Relaxed structures from a DFT study of the coincidence interface of RuAl(110) with Al-terminated α-Al2O3(0001)

They can include metastable forms and reference structures, such as a clean host or a free molecule. Learned potentials proposed many of the starting structures, and made any amorphous part.

A slab (Al72O60Ru32), relaxed in r2SCAN with the first 164 atoms held:
164
Lattice="0 8.4365 0 -11.931 -4.2182 0 0 0 29.4105" pbc="T T F"
Ru -9.405 2.465 6.758
Al -7.919 4.573 6.764
Ru -9.372 -1.756 6.744
Al -7.919 0.358 6.733
Al -4.889 0.37 6.712
Ru -6.439 2.467 6.677
Ru -3.388 2.47 6.695
Ru -0.406 2.45 6.742
Al -4.913 4.564 6.748
Ru -6.4 -1.748 6.764
Al -10.877 0.355 6.768
Al -1.898 0.357 6.787
Al -10.871 4.572 6.801
Al -1.896 4.572 6.763
Ru -3.41 6.677 6.754
Ru -0.432 6.691 6.774
Al -4.958 2.468 8.709
Al -10.848 -1.752 8.838
Ru -6.4 0.339 8.778
Ru -9.381 0.36 8.849
Ru -3.414 0.372 8.827
Al -7.896 2.467 8.838
Al -1.896 2.465 8.811
Ru -3.404 4.549 8.83
Ru -6.43 4.591 8.828
Al -7.9 -1.756 8.889
Ru -0.414 0.365 8.9
Al -10.865 2.466 8.892
Ru -9.378 4.574 8.884
Ru -0.419 4.573 8.862
Al -4.89 6.68 8.866
Al -1.92 6.685 8.872
Al -4.952 0.325 10.833
Al -7.826 0.371 10.837
Al -4.934 4.614 10.79
Al -1.953 0.35 10.921
Al -10.884 0.369 10.923
Ru -6.347 2.473 10.895
Ru -3.471 2.462 10.859
Al -1.875 4.593 10.899
Ru -9.405 -1.737 10.992
Ru -6.404 -1.747 11.013
Ru -9.359 2.452 11.01
Ru -0.42 2.468 11.004
Al -10.8 4.562 11.033
Al -7.92 4.574 10.997
Ru -3.384 6.677 10.993
Ru -0.419 6.687 11.022
Ru -9.266 0.336 12.914
Ru -2.117 2.682 12.871
Ru -6.35 0.268 13.018
Ru -3.637 0.3 12.986
Ru -0.485 0.411 13.026
Al -7.737 2.501 13.011
Al -4.91 2.473 13.034
Ru -6.217 4.66 13.016
Ru -3.491 4.734 12.969
Al -7.914 -1.825 13.128
Al -10.862 -1.747 13.131
Al -10.847 2.496 13.122
Al -1.956 6.785 13.112
Ru -9.332 4.533 13.236
Al -2.251 1.317 14.903
Al -4.72 5.61 14.945
Al -4.737 0.127 15.381
Al -7.117 4.211 15.397
Al -11.772 4.251 15.432
Al -2.302 4.296 15.376
Al -9.481 0.047 15.45
O -1.592 2.741 15.989
O -11.093 2.761 16.044
O -8.775 4.292 15.978
O -1.506 5.71 16.043
O -3.981 6.988 15.966
O -11.036 -2.741 16.11
O -8.683 -1.437 16.053
O -11.147 0.064 16.063
O -6.333 0.076 16.07
O -1.593 0.143 16.131
O -8.63 1.464 16.09
O -3.759 1.478 16.1
O -6.286 2.798 16.09
O -3.973 4.38 16.149
O -6.16 5.662 16.11
Al -11.858 -1.354 16.913
Al -7.117 -1.334 16.921
Al -9.487 2.846 16.889
Al -2.335 7.051 16.931
Al -4.729 2.861 16.97
Al -9.489 -2.77 17.169
Al -11.864 1.427 17.155
Al -7.117 1.449 17.181
Al -2.354 1.424 17.536
Al -4.763 5.633 17.573
O -7.833 -2.676 18.176
O -10.411 -1.377 18.214
O -7.825 -0.075 18.208
O -3.113 -0.097 18.221
O -10.254 1.552 18.202
O -5.445 1.557 18.204
O -8.022 2.847 18.194
O -3.256 2.864 18.241
O -10.217 4.145 18.18
O -0.712 4.131 18.164
O -3.088 5.786 18.248
O -0.889 7.07 18.19
O -5.636 -1.368 18.253
O -0.702 1.556 18.251
O -5.466 4.128 18.281
Al -9.504 0.051 19.013
Al -11.853 4.238 19.038
Al -4.764 0.061 19.097
Al -7.169 4.249 19.063
Al -2.303 4.268 19.089
Al -11.857 -1.385 19.508
Al -7.136 -1.38 19.515
Al -9.502 2.82 19.476
Al -2.326 7.059 19.538
Al -4.741 2.839 19.562
O -11.147 -2.884 20.384
O -8.747 -1.281 20.398
O -3.97 -1.273 20.424
O -10.988 0.02 20.379
O -6.207 0.021 20.399
O -1.444 0.026 20.386
O -8.766 1.339 20.376
O -3.989 1.342 20.395
O -11.136 2.948 20.381
O -6.366 2.935 20.422
O -1.581 2.952 20.403
O -8.598 4.229 20.379
O -3.82 4.245 20.404
O -6.384 5.562 20.395
O -1.602 5.557 20.387
Al -9.513 -2.785 21.385
Al -11.892 1.436 21.384
Al -7.133 1.437 21.398
Al -2.349 1.439 21.412
Al -4.743 5.658 21.419
Al -9.515 0.024 21.644
Al -11.898 -4.189 21.654
Al -4.744 0.02 21.697
Al -7.13 4.238 21.674
Al -2.357 4.245 21.688
O -10.218 -1.417 22.504
O -5.458 -1.42 22.533
O -7.93 0.125 22.516
O -3.151 0.128 22.542
O -10.383 1.374 22.5
O -5.609 1.375 22.531
O -0.833 1.379 22.513
O -7.838 2.798 22.521
O -3.068 2.8 22.526
O -10.313 4.341 22.514
O -5.541 4.343 22.537
O -0.766 4.346 22.528
O -8.001 5.587 22.515
O -3.22 5.599 22.533
O -0.674 7.021 22.502
Al -11.908 -1.374 22.613
Al -7.154 -1.382 22.618
Al -9.531 2.838 22.607
Al -2.363 7.062 22.639
Al -4.76 2.839 22.658

A slab (Al74O60Ru34), relaxed in r2SCAN with the first 168 atoms held:
168
Lattice="0 8.4365 0 -11.931 -4.2182 0 0 0 29.4105" pbc="T T F"
Ru -8.263 2.777 6.396
Al -6.762 4.885 6.465
Ru -11.243 -1.441 6.422
Ru -8.246 -1.441 6.415
Ru -5.267 -1.443 6.429
Ru -11.253 2.767 6.391
Ru -5.269 2.782 6.411
Ru -2.286 2.767 6.401
Al -9.749 4.886 6.444
Ru -2.296 6.995 6.44
Al -9.743 0.662 6.455
Al -6.755 0.672 6.474
Al -3.794 0.668 6.468
Al -0.799 0.663 6.456
Al -3.771 4.882 6.47
Al -0.818 4.882 6.461
Ru -11.229 -3.55 8.534
Al -9.726 -1.442 8.501
Al -6.759 -1.437 8.506
Ru -11.253 0.647 8.531
Ru -2.291 0.641 8.537
Al -9.783 2.767 8.468
Al -6.785 2.784 8.475
Al -3.747 2.774 8.488
Al -0.832 2.763 8.512
Ru -8.271 4.872 8.549
Al -3.791 6.994 8.542
Al -0.777 6.986 8.52
Ru -8.252 0.686 8.552
Ru -5.275 0.692 8.574
Ru -5.263 4.878 8.556
Ru -2.289 4.885 8.57
Ru -11.246 -1.457 10.575
Ru -8.244 -1.424 10.623
Ru -5.279 -1.404 10.647
Al -9.778 0.651 10.595
Al -0.76 0.654 10.594
Ru -2.321 2.749 10.639
Ru -11.205 2.761 10.634
Ru -8.272 2.771 10.615
Ru -5.32 2.788 10.575
Al -6.771 4.924 10.579
Ru -2.247 6.99 10.645
Al -6.766 0.67 10.693
Al -3.76 0.664 10.658
Al -9.752 4.894 10.659
Al -3.783 4.913 10.665
Al -0.789 4.87 10.671
Al -9.788 -1.5 12.591
Al -0.699 2.777 12.645
Al -4.073 2.955 12.641
Al -3.721 7.015 12.639
Ru -6.843 2.825 12.725
Al -0.774 6.864 12.746
Al -6.809 -1.299 12.779
Ru -11.144 0.63 12.803
Ru -8.395 0.664 12.798
Ru -2.154 0.663 12.773
Al -9.7 2.842 12.772
Ru -8.147 4.946 12.791
Ru -5.404 5.043 12.777
Ru -11.256 -3.636 12.864
Ru -5.181 0.687 12.89
Ru -2.301 4.767 12.86
Ru -2.72 2.124 14.398
Al -3.796 5.301 14.741
Al -9.517 -2.978 14.823
Al -6.983 1.33 14.764
Al -0.961 4.407 14.971
Al -4.625 -0.032 15.238
Al -9.509 0.078 15.172
Al -6.965 4.264 15.201
Al -11.896 4.143 15.324
O -8.781 -1.507 15.909
O -11.184 0.019 15.938
O -1.42 2.808 15.914
O -3.869 6.856 15.873
O -6.327 0.081 16.032
O -8.527 1.393 16.03
O -6.345 2.666 15.994
O -8.694 4.303 16.03
O -10.906 -2.86 16.096
O -1.549 0.049 16.115
O -3.789 1.398 16.074
O -11.041 2.756 16.089
O -4.097 4.281 16.112
O -6.259 5.641 16.096
O -1.369 5.689 16.109
Al -7.13 -1.417 16.836
Al -11.827 -1.442 16.919
Al -9.445 2.81 16.87
Al -4.7 2.802 16.898
Al -2.289 7.008 16.886
Al -2.292 1.341 17.276
Al -11.842 1.467 17.26
Al -4.782 5.559 17.319
Al -7.1 1.381 17.413
Al -9.496 -2.853 17.454
O -7.849 -2.705 18.212
O -10.384 -1.414 18.197
O -5.632 -1.415 18.167
O -7.845 -0.146 18.163
O -3.073 -0.147 18.166
O -10.193 1.492 18.171
O -5.442 1.494 18.194
O -0.656 1.514 18.183
O -8.011 2.801 18.191
O -3.224 2.778 18.168
O -10.197 4.086 18.241
O -5.473 4.054 18.218
O -0.637 4.087 18.175
O -3.088 5.731 18.178
O -0.845 7.018 18.242
Al -9.492 0.001 19.046
Al -4.703 -0.027 19.031
Al -2.319 4.215 18.963
Al -11.883 4.208 19.052
Al -7.101 4.205 19.062
Al -11.88 -1.414 19.502
Al -7.089 -1.435 19.482
Al -9.489 2.782 19.498
Al -4.697 2.781 19.496
Al -2.322 6.992 19.482
O -3.807 4.185 20.347
O -11.134 -2.921 20.365
O -8.726 -1.322 20.377
O -3.96 -1.326 20.37
O -10.957 -0.024 20.363
O -6.196 -0.032 20.351
O -1.422 -0.025 20.366
O -8.741 1.288 20.355
O -3.972 1.282 20.357
O -11.11 2.891 20.394
O -6.344 2.882 20.389
O -1.572 2.888 20.369
O -8.574 4.183 20.372
O -6.362 5.507 20.36
O -1.588 5.501 20.353
Al -9.497 -2.83 21.38
Al -11.885 1.387 21.371
Al -7.106 1.386 21.379
Al -2.334 1.385 21.368
Al -4.719 5.599 21.363
Al -4.721 -0.028 21.639
Al -2.338 4.19 21.61
Al -9.498 -0.027 21.65
Al -11.887 4.193 21.655
Al -7.112 4.187 21.659
O -10.208 -1.467 22.494
O -5.431 -1.471 22.482
O -7.907 0.074 22.499
O -3.136 0.071 22.497
O -10.364 1.324 22.494
O -5.589 1.322 22.49
O -0.821 1.326 22.498
O -7.824 2.746 22.5
O -3.044 2.75 22.477
O -10.296 4.297 22.508
O -5.521 4.291 22.5
O -0.753 4.292 22.488
O -7.978 5.544 22.495
O -3.205 5.537 22.476
O -0.663 6.966 22.494
Al -11.902 -1.428 22.607
Al -7.122 -1.429 22.593
Al -9.517 2.79 22.606
Al -4.734 2.787 22.596
Al -2.356 7.002 22.596

A slab (Al74O60Ru34), relaxed in r2SCAN with the first 168 atoms held:
168
Lattice="0 8.4365 0 -11.931 -4.2182 0 0 0 29.4105" pbc="T T F"
Ru -8.193 2.713 6.376
Al -6.695 4.815 6.444
Ru -11.193 -1.506 6.408
Ru -8.189 -1.512 6.401
Ru -5.207 -1.51 6.418
Al -9.688 0.599 6.43
Al -0.748 0.599 6.449
Ru -11.2 2.709 6.372
Ru -5.205 2.707 6.413
Ru -2.231 2.704 6.394
Al -9.707 4.82 6.419
Al -0.761 4.821 6.439
Ru -2.243 6.933 6.433
Al -6.685 0.602 6.459
Al -3.731 0.6 6.472
Al -3.716 4.818 6.453
Al -9.709 2.704 8.435
Ru -11.186 -3.608 8.53
Al -9.685 -1.505 8.488
Al -6.687 -1.516 8.501
Ru -11.201 0.592 8.505
Ru -8.183 0.606 8.511
Ru -2.228 0.587 8.544
Al -6.712 2.708 8.491
Al -3.678 2.707 8.495
Al -0.776 2.71 8.507
Ru -8.225 4.805 8.501
Ru -5.197 4.788 8.534
Al -3.753 6.927 8.538
Al -0.719 6.931 8.503
Ru -5.207 0.62 8.58
Ru -2.226 4.836 8.551
Al -9.693 0.586 10.517
Al -6.765 4.812 10.499
Ru -11.213 -1.499 10.579
Ru -8.193 -1.503 10.59
Ru -11.13 2.717 10.588
Ru -8.212 2.692 10.6
Ru -5.196 2.684 10.626
Al -9.701 4.842 10.63
Al -3.694 4.821 10.628
Ru -2.205 6.933 10.604
Ru -5.23 -1.549 10.676
Al -6.716 0.575 10.667
Al -3.696 0.576 10.682
Al -0.738 0.611 10.652
Ru -2.248 2.712 10.662
Al -0.746 4.826 10.67
Al -9.721 -1.554 12.558
Al -0.697 6.929 12.607
Ru -11.025 0.655 12.748
Ru -6.712 2.704 12.702
Al -9.641 2.817 12.741
Ru -8.106 4.845 12.75
Ru -5.343 4.801 12.655
Al -3.561 7.015 12.675
Al -6.805 -1.448 12.753
Ru -8.358 0.578 12.77
Ru -2.153 0.664 12.782
Al -3.782 2.673 12.783
Al -0.678 2.794 12.757
Ru -11.198 -3.604 12.864
Ru -5.212 0.522 12.865
Ru -2.286 4.781 12.9
Ru -4.539 5.688 14.522
Al -6.955 1.305 14.74
Al -9.504 -3.01 14.763
Al -11.905 1.333 14.864
Al -9.433 0.031 15.148
Al -7.018 4.236 15.131
Al -0.022 0.102 15.217
Al -4.559 0.057 15.279
Al -2.331 4.128 15.306
O -8.751 -1.535 15.909
O -11.087 0.105 16.039
O -6.34 0.111 16.044
O -8.541 1.41 16.016
O -11.138 2.699 15.952
O -6.352 2.704 15.979
O -8.731 4.291 16.019
O -6.199 5.646 16.019
O -10.916 -2.812 16.077
O -1.564 0.036 16.064
O -3.844 1.453 16.102
O -1.503 2.761 16.076
O -3.956 4.322 16.077
O -1.373 5.6 16.084
O -3.927 7 16.126
Al -7.104 -1.403 16.826
Al -9.486 2.802 16.84
Al -11.848 -1.394 16.89
Al -4.713 2.813 16.881
Al -2.283 7.056 16.908
Al -2.308 1.416 17.15
Al -4.705 5.636 17.346
Al -9.5 -2.827 17.408
Al -7.107 1.399 17.393
Al -11.878 1.395 17.464
O -7.834 -2.695 18.164
O -10.386 -1.395 18.19
O -5.64 -1.398 18.182
O -7.848 -0.131 18.156
O -3.032 -0.113 18.204
O -10.201 1.522 18.181
O -5.468 1.53 18.216
O -0.653 1.529 18.183
O -8.023 2.818 18.175
O -3.249 2.829 18.191
O -10.227 4.081 18.174
O -5.458 4.108 18.17
O -0.649 4.109 18.235
O -3.041 5.735 18.206
O -0.837 7.022 18.228
Al -11.889 -4.189 19.034
Al -9.478 0.001 19.047
Al -4.687 0.017 19.015
Al -7.094 4.227 19.025
Al -2.339 4.21 19.038
Al -11.877 -1.421 19.496
Al -7.078 -1.412 19.474
Al -9.48 2.807 19.485
Al -4.696 2.802 19.483
Al -2.327 7.027 19.501
O -8.739 1.305 20.345
O -8.576 4.213 20.34
O -6.358 5.526 20.347
O -11.123 -2.912 20.355
O -8.72 -1.307 20.363
O -3.96 -1.309 20.378
O -10.955 -0.012 20.362
O -6.193 -0.01 20.352
O -1.409 -0.01 20.373
O -3.971 1.309 20.366
O -11.104 2.907 20.383
O -6.343 2.917 20.366
O -1.57 2.91 20.388
O -3.807 4.207 20.369
O -1.585 5.529 20.381
Al -9.49 -2.813 21.367
Al -11.879 1.406 21.381
Al -7.102 1.405 21.362
Al -2.332 1.406 21.373
Al -4.718 5.624 21.372
Al -9.494 -0.007 21.644
Al -4.721 -0.006 21.634
Al -11.879 4.208 21.647
Al -7.106 4.211 21.631
Al -2.333 4.213 21.652
O -10.2 -1.451 22.484
O -5.431 -1.449 22.484
O -7.906 0.095 22.491
O -3.133 0.092 22.497
O -10.357 1.342 22.493
O -5.591 1.345 22.483
O -0.811 1.343 22.494
O -7.82 2.77 22.473
O -3.042 2.769 22.496
O -10.287 4.315 22.497
O -5.522 4.312 22.493
O -0.742 4.311 22.509
O -7.973 5.563 22.477
O -3.204 5.563 22.5
O -0.653 6.988 22.502
Al -11.892 -1.412 22.61
Al -7.121 -1.409 22.586
Al -9.509 2.809 22.599
Al -4.735 2.809 22.59
Al -2.347 7.026 22.603

A slab (Al75O60Ru35), relaxed in r2SCAN with the first 170 atoms held:
170
Lattice="0 8.4365 0 -11.931 -4.2182 0 0 0 29.4105" pbc="T T F"
Ru -7.529 2.686 6.25
Al -6.047 4.798 6.303
Ru -10.53 -1.527 6.228
Ru -7.525 -1.525 6.25
Ru -4.555 -1.536 6.235
Ru -10.507 2.691 6.245
Ru -1.583 2.685 6.241
Ru -1.558 6.909 6.235
Al -9.023 0.575 6.3
Al -6.028 0.578 6.318
Al -3.079 0.572 6.297
Al -0.077 0.581 6.288
Ru -4.552 2.691 6.265
Al -9.015 4.806 6.277
Al -3.058 4.804 6.289
Al -0.078 4.799 6.281
Al -9.055 -1.518 8.305
Al -6.017 -1.53 8.327
Al -9.018 2.686 8.341
Al -0.089 2.69 8.33
Al -3.061 6.903 8.308
Al -0.064 6.917 8.336
Ru -10.498 -3.637 8.357
Ru -10.533 0.589 8.373
Ru -7.524 0.591 8.392
Ru -4.542 0.598 8.417
Ru -1.58 0.582 8.361
Al -6.063 2.692 8.364
Al -3.046 2.692 8.355
Ru -7.553 4.792 8.392
Ru -4.549 4.774 8.376
Ru -1.552 4.803 8.367
Ru -10.552 -1.511 10.442
Ru -7.576 -1.534 10.377
Ru -4.497 -1.524 10.432
Al -9.042 0.59 10.407
Al -0.062 0.592 10.371
Al -6.071 4.811 10.437
Al -3.02 4.794 10.419
Ru -1.559 6.927 10.429
Al -6.05 0.577 10.54
Al -3.045 0.597 10.534
Ru -10.485 2.698 10.464
Ru -4.592 2.667 10.493
Ru -1.567 2.698 10.478
Al -9.048 4.8 10.523
Al -0.096 4.813 10.522
Ru -7.516 2.689 10.566
Al -6.076 -1.508 12.245
Al -9.065 -1.583 12.425
Al -0.075 6.838 12.434
Al -3.061 2.565 12.503
Ru -4.509 4.669 12.491
Al -2.861 7.086 12.521
Al -9.053 2.804 12.621
Al -0.064 2.867 12.58
Ru -10.665 -3.609 12.704
Ru -7.748 0.526 12.652
Ru -10.419 0.626 12.699
Ru -1.324 0.657 12.667
Ru -6.062 2.764 12.685
Ru -7.527 4.825 12.768
Ru -1.712 4.797 12.79
Ru -4.598 0.534 12.902
Ru -4.5 6.268 14.064
Ru -6.965 -1.412 14.406
Al -0.009 5.353 14.632
Al -9.352 -3.011 14.656
Al -6.903 1.452 14.7
Al -2.35 1.322 14.759
Al -9.443 0.116 15.02
Al -11.839 -4.181 15.06
Al -6.955 4.281 15.169
Al -2.445 4.326 15.155
Al -4.678 0.022 15.339
O -8.775 -1.465 15.883
O -11.154 2.698 15.886
O -1.622 2.698 15.93
O -10.95 -2.814 16.009
O -11.149 0.098 15.995
O -1.583 0.108 16.005
O -8.535 1.462 15.965
O -6.33 2.728 16.001
O -8.733 4.329 16.02
O -1.407 5.631 16.047
O -6.349 0.173 16.093
O -3.764 1.426 16.096
O -3.982 4.296 16.08
O -6.294 5.667 16.133
O -3.941 6.995 16.117
Al -11.895 -1.403 16.784
Al -9.522 2.819 16.775
Al -4.696 2.857 16.881
Al -2.29 7.048 16.863
Al -7.156 -1.382 16.977
Al -4.715 5.632 17.223
Al -9.555 -2.834 17.348
Al -11.898 1.4 17.314
Al -7.136 1.444 17.379
Al -2.347 1.419 17.404
O -10.426 -1.392 18.142
O -10.233 1.532 18.126
O -10.257 4.087 18.142
O -0.701 4.095 18.147
O -7.908 -2.66 18.201
O -5.674 -1.379 18.203
O -7.879 -0.09 18.165
O -3.065 -0.094 18.212
O -5.465 1.541 18.192
O -0.683 1.531 18.161
O -8.045 2.844 18.163
O -3.258 2.824 18.217
O -5.473 4.118 18.175
O -3.072 5.76 18.187
O -0.866 7.044 18.164
Al -9.533 0.02 19.002
Al -4.738 0.017 19.034
Al -11.898 4.227 19.011
Al -7.121 4.253 19.011
Al -2.352 4.254 19.01
Al -11.898 -1.404 19.443
Al -9.503 2.817 19.442
Al -7.115 -1.398 19.522
Al -4.736 2.828 19.486
Al -2.359 7.029 19.473
O -11.154 -2.9 20.322
O -10.991 0.003 20.315
O -1.441 -0.002 20.341
O -8.773 1.324 20.328
O -11.136 2.92 20.341
O -8.607 4.221 20.333
O -1.608 5.538 20.34
O -8.762 -1.287 20.357
O -3.988 -1.29 20.376
O -6.224 0.011 20.36
O -4.004 1.324 20.364
O -6.372 2.927 20.366
O -1.588 2.922 20.36
O -3.833 4.225 20.359
O -6.39 5.538 20.353
Al -9.523 -2.8 21.344
Al -11.907 1.418 21.342
Al -7.136 1.423 21.361
Al -2.361 1.419 21.358
Al -4.747 5.638 21.365
Al -9.523 0.004 21.611
Al -4.751 0.01 21.645
Al -11.91 4.224 21.614
Al -7.138 4.225 21.626
Al -2.364 4.225 21.624
O -10.237 -1.435 22.456
O -5.465 -1.434 22.486
O -7.941 0.107 22.482
O -3.158 0.107 22.493
O -10.392 1.354 22.455
O -5.621 1.362 22.49
O -0.842 1.354 22.468
O -7.851 2.784 22.47
O -3.068 2.784 22.479
O -10.323 4.327 22.467
O -5.551 4.326 22.489
O -0.773 4.329 22.474
O -8.008 5.579 22.471
O -3.227 5.578 22.48
O -0.68 7 22.463
Al -11.928 -1.397 22.564
Al -7.157 -1.395 22.615
Al -9.544 2.821 22.556
Al -4.761 2.824 22.584
Al -2.372 7.041 22.585

A slab (Al73O60Ru33), relaxed in r2SCAN with the first 166 atoms held:
166
Lattice="0 8.4365 0 -11.931 -4.2182 0 0 0 29.4105" pbc="T T F"
Ru -9.477 -1.548 6.663
Al -7.996 0.562 6.707
Al -10.971 -3.652 6.741
Ru -6.499 -1.545 6.692
Al -10.966 0.563 6.705
Al -5.008 0.571 6.703
Ru -9.484 2.674 6.708
Ru -6.522 2.676 6.654
Ru -3.511 2.672 6.665
Ru -0.533 2.67 6.68
Al -8 4.786 6.733
Al -5.014 4.779 6.727
Al -2.03 4.786 6.701
Ru -3.52 6.894 6.679
Ru -0.527 6.894 6.681
Al -2.019 0.563 6.752
Al -5.047 2.685 8.717
Al -10.933 -1.536 8.751
Al -8.027 -1.539 8.776
Al -5.003 -1.543 8.781
Ru -9.476 0.585 8.806
Ru -6.504 0.559 8.781
Ru -3.533 0.589 8.813
Ru -0.514 0.595 8.846
Al -10.985 2.681 8.799
Al -7.978 2.679 8.798
Al -2.02 2.676 8.771
Ru -9.483 4.779 8.835
Ru -6.52 4.799 8.818
Ru -3.511 4.771 8.802
Ru -0.533 4.773 8.777
Al -2.014 6.905 8.758
Al -11.004 0.601 10.831
Ru -9.508 -1.52 10.93
Ru -6.56 -1.544 10.862
Al -5.069 0.545 10.896
Al -7.945 0.591 10.883
Al -2.028 0.565 10.873
Ru -9.473 2.674 10.913
Ru -6.454 2.681 10.885
Ru -3.544 2.673 10.867
Ru -0.497 2.685 10.897
Al -5.012 4.819 10.852
Al -1.983 4.808 10.867
Ru -3.493 6.904 10.86
Ru -0.539 6.906 10.897
Al -10.927 -3.661 10.97
Al -8.022 4.78 10.963
Al -5.043 -1.508 12.807
Ru -9.52 0.476 12.905
Ru -2.055 2.739 12.904
Ru -0.574 0.531 13.02
Ru -3.571 0.555 12.981
Al -10.964 2.7 13.01
Al -7.966 2.653 12.953
Al -4.978 2.663 13.037
Ru -6.431 4.759 13.039
Ru -3.471 4.807 12.972
Ru -0.459 4.773 12.994
Al -2.037 6.892 13.008
Al -11.022 -1.636 13.086
Al -7.984 -1.592 13.065
Ru -6.537 0.544 13.093
Ru -9.446 4.744 13.139
Al -2.251 1.341 14.971
Al -4.723 5.5 15.014
Al -4.722 0.075 15.366
Al -2.241 4.273 15.376
Al -9.479 0.032 15.489
Al -11.764 4.239 15.454
Al -7.145 4.185 15.45
O -3.987 6.932 16.017
O -11.034 -2.759 16.142
O -8.68 -1.45 16.071
O -11.15 0.044 16.092
O -6.328 0.056 16.062
O -1.584 0.112 16.139
O -3.76 1.431 16.131
O -8.634 1.454 16.108
O -1.594 2.711 16.065
O -11.097 2.757 16.088
O -6.282 2.779 16.118
O -8.777 4.279 16.059
O -3.937 4.31 16.149
O -1.494 5.677 16.107
O -6.156 5.613 16.161
Al -7.111 -1.352 16.94
Al -9.493 2.831 16.931
Al -11.85 -1.377 16.959
Al -4.72 2.825 16.996
Al -2.332 7.027 16.962
Al -9.484 -2.792 17.205
Al -11.863 1.416 17.196
Al -7.112 1.432 17.203
Al -2.345 1.406 17.583
Al -4.757 5.629 17.616
O -7.826 -2.686 18.21
O -10.402 -1.395 18.246
O -7.82 -0.088 18.225
O -10.249 1.532 18.234
O -5.442 1.535 18.23
O -8.016 2.824 18.23
O -10.214 4.126 18.23
O -0.699 4.107 18.21
O -0.886 7.053 18.23
O -5.635 -1.376 18.279
O -3.103 -0.119 18.252
O -0.693 1.531 18.292
O -3.253 2.839 18.28
O -5.452 4.11 18.307
O -3.083 5.76 18.285
Al -9.496 0.033 19.047
Al -4.757 0.045 19.126
Al -11.848 4.217 19.08
Al -7.161 4.231 19.089
Al -2.297 4.247 19.123
Al -11.851 -1.402 19.548
Al -7.13 -1.398 19.542
Al -9.495 2.805 19.513
Al -4.733 2.823 19.591
Al -2.319 7.04 19.572
O -11.14 -2.9 20.425
O -8.741 -1.295 20.426
O -10.98 0.003 20.416
O -6.203 0.004 20.426
O -1.438 0.006 20.425
O -8.76 1.321 20.408
O -3.983 1.323 20.425
O -11.13 2.928 20.421
O -1.575 2.931 20.44
O -8.589 4.213 20.412
O -3.813 4.225 20.438
O -6.374 5.545 20.421
O -1.595 5.538 20.423
O -3.965 -1.291 20.452
O -6.359 2.918 20.451
Al -9.505 -2.802 21.419
Al -11.885 1.418 21.422
Al -7.126 1.42 21.427
Al -2.343 1.42 21.448
Al -4.736 5.64 21.449
Al -9.508 0.007 21.677
Al -4.738 0.003 21.725
Al -11.891 4.229 21.695
Al -7.123 4.222 21.701
Al -2.35 4.226 21.723
O -10.208 -1.434 22.539
O -7.923 0.109 22.547
O -10.374 1.356 22.537
O -7.992 5.571 22.544
O -0.667 7.002 22.541
Al -11.899 -1.393 22.65
Al -7.147 -1.398 22.648
O -5.451 -1.437 22.562
O -3.146 0.109 22.574
O -5.603 1.358 22.559
O -0.827 1.361 22.553
Al -9.522 2.82 22.644
O -7.83 2.781 22.55
O -3.062 2.782 22.56
O -10.304 4.324 22.551
O -5.535 4.326 22.567
O -0.758 4.327 22.563
O -3.214 5.581 22.566
Al -4.755 2.822 22.687
Al -2.357 7.044 22.674
